Relaxed crystal structures

K5Mo4O14F (C2/c), relaxed in r2SCAN:
{"group": "C2/c", "cell": {"a": 17.858, "b": 10.612, "c": 8.489, "beta": 97.93}, "sites": [["K", "4e", 0, 0.0647, 0.25], ["K", "8f", 0.1127, 0.4342, 0.274], ["K", "8f", 0.2194, 0.1212, 0.1397], ["Mo", "8f", 0.0505, 0.2479, 0.9279], ["Mo", "8f", 0.1475, 0.2153, 0.591], ["O", "8f", -0.0013, 0.3171, 0.431], ["O", "8f", 0.0605, 0.182, 0.6885], ["O", "8f", 0.0747, 0.0992, 0.0042], ["O", "8f", 0.1373, 0.3276, 0.9458], ["O", "8f", 0.1388, 0.166, 0.3937], ["O", "8f", 0.168, 0.3758, 0.5967], ["O", "8f", 0.2234, 0.1374, 0.7015], ["F", "4e", 0, 0.6118, 0.25]]}

Ag2MoO3(TeO3) (R3), relaxed in r2SCAN:
{"group": "R3", "cell": {"a": 5.576, "c": 15.812}, "sites": [["Ag", "3a", 0, 0, 0.262], ["Ag", "3a", 0, 0, 0.7684], ["Mo", "3a", 0, 0, -0.0049], ["Te", "3a", 0, 0, 0.5121], ["O", "9b", 0.2625, 0.2981, 0.0446], ["O", "9b", 0.3261, 0.0801, 0.8986]]}

Na2MoO3(TeO3) (R3), relaxed in r2SCAN:
{"group": "R3", "cell": {"a": 5.483, "c": 15.856}, "sites": [["Na", "3a", 0, 0, 0.262], ["Na", "3a", 0, 0, 0.7561], ["Mo", "3a", 0, 0, -0.0284], ["Te", "3a", 0, 0, 0.4916], ["O", "9b", 0.274, 0.2995, 0.0197], ["O", "9b", 0.3221, 0.0623, 0.8751]]}

BaSrMoO5 (Pna21), relaxed in r2SCAN:
{"group": "Pna2_1", "cell": {"a": 7.357, "b": 10.953, "c": 5.735}, "sites": [["Sr", "4a", 0.0175, 0.2115, 0.7545], ["Ba", "4a", 0.3124, 0.9133, 0.7441], ["Mo", "4a", 0.1857, 0.0714, 0.2491], ["O", "4a", -0.0059, 0.9898, 0.9724], ["O", "4a", 0.3216, 0.1163, -0.0084], ["O", "4a", 0.3259, 0.1346, 0.4774], ["O", "4a", 0.026, 0.1976, 0.1962], ["O", "4a", 0.278, 0.9054, 0.2378]]}

Ba2PbMoO6 (R3), relaxed in r2SCAN:
{"group": "R3", "cell": {"a": 6.178, "c": 14.609}, "sites": [["Ba", "3a", 0, 0, 0.26], ["Ba", "3a", 0, 0, 0.7658], ["Mo", "3a", 0, 0, 0.0087], ["Pb", "3a", 0, 0, 0.5129], ["O", "9b", 0.2117, 0.2853, 0.0794], ["O", "9b", 0.2811, 0.0693, 0.9275]]}

Ca2PbMoO6 (R3), relaxed in r2SCAN:
{"group": "R3", "cell": {"a": 5.817, "c": 13.992}, "sites": [["Pb", "3a", 0, 0, 0.282], ["Ca", "3a", 0, 0, 0.8026], ["Mo", "3a", 0, 0, 0.0265], ["Ca", "3a", 0, 0, 0.5257], ["O", "9b", 0.2514, 0.2975, 0.096], ["O", "9b", 0.2856, 0.0564, 0.9366]]}

Ca2PbMoO6 (R3), relaxed in r2SCAN:
{"group": "R3", "cell": {"a": 5.765, "c": 14.556}, "sites": [["Pb", "3a", 0, 0, 0.282], ["Ca", "3a", 0, 0, 0.7834], ["Mo", "3a", 0, 0, 0.0639], ["Ca", "3a", 0, 0, 0.5548], ["O", "9b", 0.2513, 0.2767, 0.157], ["O", "9b", 0.3144, 0.1044, 0.0011]]}

Sr2PbMoO6 (R3), relaxed in r2SCAN:
{"group": "R3", "cell": {"a": 6.085, "c": 14.345}, "sites": [["Pb", "3a", 0, 0, 0.282], ["Sr", "3a", 0, 0, 0.7991], ["Mo", "3a", 0, 0, 0.0631], ["Sr", "3a", 0, 0, 0.5536], ["O", "9b", 0.2353, 0.2613, 0.1598], ["O", "9b", 0.2982, 0.093, 0.0013]]}

Ca2PbMoO6 (P21), relaxed in r2SCAN:
{"group": "P2_1", "cell": {"a": 5.704, "b": 5.844, "c": 8.082, "beta": 91.11}, "sites": [["Mo", "2a", 0.2413, 0.008, 0.7358], ["Ca", "2a", 0.7553, 0.5034, 0.7496], ["Pb", "2a", 0.7207, 0.0301, 0.0007], ["Ca", "2a", 0.7495, 0.9501, 0.4993], ["O", "2a", 0.8219, 0.5027, 0.0357], ["O", "2a", 0.6366, 0.5596, 0.4802], ["O", "2a", 0.4219, 0.3017, 0.7905], ["O", "2a", 0.0767, 0.7412, 0.6819], ["O", "2a", 0.9804, 0.1919, 0.6792], ["O", "2a", 0.5329, 0.8339, 0.7831]]}

Ca2PbMoO6 (Pc), relaxed in r2SCAN:
{"group": "Pn", "cell": {"a": 5.808, "b": 5.864, "c": 8.033, "beta": 91.39}, "sites": [["Mo", "2a", 0.5, 0.762, 0.012], ["Ca", "2a", 0.0043, 0.2237, 0.0177], ["Pb", "2a", 0.9925, 0.7135, 0.2641], ["Ca", "2a", 0.0194, 0.6744, 0.7557], ["O", "2a", 0.1153, 0.2788, 0.2944], ["O", "2a", 0.9284, 0.2878, 0.7378], ["O", "2a", 0.6668, 0.0169, 0.066], ["O", "2a", 0.3056, 0.4669, 0.9705], ["O", "2a", 0.2309, 0.9092, 0.949], ["O", "2a", 0.7607, 0.5301, 0.0695]]}
